Relaxed surfaces of Mg4Se3S (R3m)

Miller indices refer to the conventional cell with roughly a = 4.2 Å, c = 41.1 Å. A slab's termination, or an adsorbate's site, needn't be the most stable one. Unless it was free, the lattice is the bulk crystal's, which may come from another functional.

A (11-20) slab (20 Mg, 5 S and 15 Se atoms), relaxed in r2SCAN+rVV10:
40
Lattice="7.1708 0 0 2.3903 13.5403 0 0 0 22.6002" pbc="T T F"
Se 4.807 4.058 6.963
Se 7.204 7.523 6.952
Se 2.423 10.984 6.984
S 2.338 0.778 7.263
Mg 2.585 3.102 7.515
Mg 5.012 6.484 7.482
Mg 7.397 9.945 7.487
Mg 2.596 13.369 7.663
Mg 5.867 3.269 9.144
Mg 8.273 6.747 9.128
Mg 3.514 10.16 9.131
Mg 3.517 0.056 9.246
Se 1.089 4.183 9.225
Se 3.523 7.587 9.197
Se 5.922 11.024 9.221
S 5.883 0.816 9.298
Mg 7.112 0.066 11.3
S 2.316 0.81 11.3
Mg 2.29 3.27 11.3
Se 4.708 4.136 11.3
Mg 4.701 6.716 11.3
Se 7.127 7.574 11.3
Mg 7.121 10.145 11.3
Se 2.37 11.018 11.3
S 5.883 0.816 13.302
Mg 3.517 0.056 13.354
Se 1.089 4.183 13.375
Se 3.523 7.587 13.403
Se 5.922 11.024 13.379
Mg 5.867 3.269 13.456
Mg 8.273 6.747 13.473
Mg 3.514 10.16 13.47
Mg 2.596 13.369 14.937
Mg 2.585 3.102 15.085
Mg 5.012 6.484 15.118
Mg 7.397 9.945 15.113
S 2.338 0.778 15.337
Se 4.807 4.058 15.637
Se 7.204 7.523 15.648
Se 2.423 10.984 15.616

A (1 0 -1 16) slab (20 Mg, 5 S and 15 Se atoms), relaxed in r2SCAN+rVV10 with the first 8 atoms held:
40
Lattice="4.1401 0 0 0 23.4307 0 0 0 22.7821" pbc="T T F"
Se 2.07 1.457 11.326
Mg 0 5.866 11.304
S 2.07 7.261 11.402
Se 2.07 13.092 11.44
Mg 0 17.5 11.419
Se 2.07 18.99 11.383
Mg 0 23.398 11.361
Mg 0 11.6 11.478
Se 2.07 7.301 7.122
Se 2.07 13.164 7.081
Se 2.07 19.057 7.054
S 2.07 1.63 7.27
Mg 0 6.049 7.627
Mg 0 11.915 7.624
Mg 0 17.812 7.6
Mg 0 0.516 7.663
Mg 2.07 20.436 9.19
Se 0 21.955 9.238
Mg 2.07 3.013 9.252
Mg 2.07 8.606 9.32
Mg 2.07 14.489 9.252
Se 0 15.994 9.346
S 0 4.372 9.354
Se 0 10.11 9.38
Se 0 4.388 13.404
Mg 2.07 8.733 13.421
S 0 10.093 13.394
Mg 2.07 2.883 13.504
Se 0 16.002 13.54
Mg 2.07 20.429 13.547
Se 0 21.932 13.458
Mg 2.07 14.478 13.632
Mg 0 6.22 15.139
Mg 0 11.837 15.074
Mg 0 0.338 15.186
Mg 0 17.88 15.218
S 2.07 12.936 15.493
Se 2.07 7.482 15.647
Se 2.07 1.595 15.701
Se 2.07 19.137 15.739

A (11-23) slab (20 Mg, 5 S and 15 Se atoms), relaxed in r2SCAN+rVV10 with the first 16 atoms held:
40
Lattice="7.1708 0 0 -1.1951 13.6976 0 0 0 24.1637" pbc="T T F"
Mg 2.39 12.783 10.251
S 4.781 13.5 10.36
Mg 5.976 2.22 10.73
Se 1.195 3.103 10.865
Mg 1.195 5.638 11.253
Se 3.585 6.518 11.387
Mg 3.585 9.054 11.775
Se 5.976 9.934 11.909
Mg 5.976 12.47 12.297
S 1.195 13.188 12.407
Mg 2.39 1.907 12.776
Se 4.781 2.79 12.911
Mg 4.781 5.325 13.299
Se 0 6.205 13.433
Mg 0 8.741 13.821
Se 2.39 9.621 13.955
Se 3.841 7.14 7.177
Se -0.867 10.687 7.539
Mg 4.166 9.544 7.715
S 2.507 0.103 8.367
Se 5.004 3.302 8.626
Mg -0.865 12.936 8.605
Mg 2.763 2.353 9.033
Mg 4.969 5.755 9.016
Mg 2.378 7.503 9.081
Se 0.022 6.93 9.4
Mg -0.111 9.499 9.655
Se 2.484 10.107 9.666
S 4.741 12.95 14.321
Mg 2.397 12.184 14.382
Se 1.207 2.451 14.973
Mg 1.495 4.927 15.047
Mg 5.899 1.667 15.055
Mg 3.896 8.3 15.5
Se 3.724 5.835 15.553
Mg -0.984 11.769 15.874
Se 6.089 9.273 16.059
S 1.166 12.567 16.385
Mg 2.813 1.197 16.606
Se 4.956 2.071 17.25

A (1 0 -1 10) slab (16 Mg, 4 S and 12 Se atoms), relaxed in r2SCAN+rVV10 with the first 16 atoms held:
32
Lattice="4.1401 0 0 0 18.0603 0 0 0 24.0971" pbc="T T F"
Mg 2.07 9.951 9.848
Mg 0 0.814 9.943
Se 2.07 2.274 10.248
Se 0 11.409 10.155
Mg 2.07 15.705 11.145
Mg 0 6.57 11.239
Se 2.07 8.028 11.546
S 0 17.041 11.561
Mg 0 12.324 12.536
Mg 2.07 3.186 12.631
Se 2.07 13.782 12.843
Se 0 4.647 12.936
Mg 0 0.018 13.834
Mg 2.07 8.942 13.927
S 2.07 1.353 14.249
Se 0 10.401 14.234
Se 2.07 9.312 7.338
Se 0 0.195 7.414
Mg 0 8.028 7.614
Mg 2.07 16.972 7.665
Se 0 5.717 8.657
S 2.07 14.811 8.762
Mg 2.07 4.408 9.084
Mg 0 13.629 9.148
Mg 0 5.73 15.534
Mg 2.07 14.918 15.465
Se 0 16.298 15.549
Se 2.07 7.128 15.613
Mg 2.07 2.739 16.258
Mg 0 11.863 16.322
S 0 3.687 16.839
Se 2.07 12.933 17.071
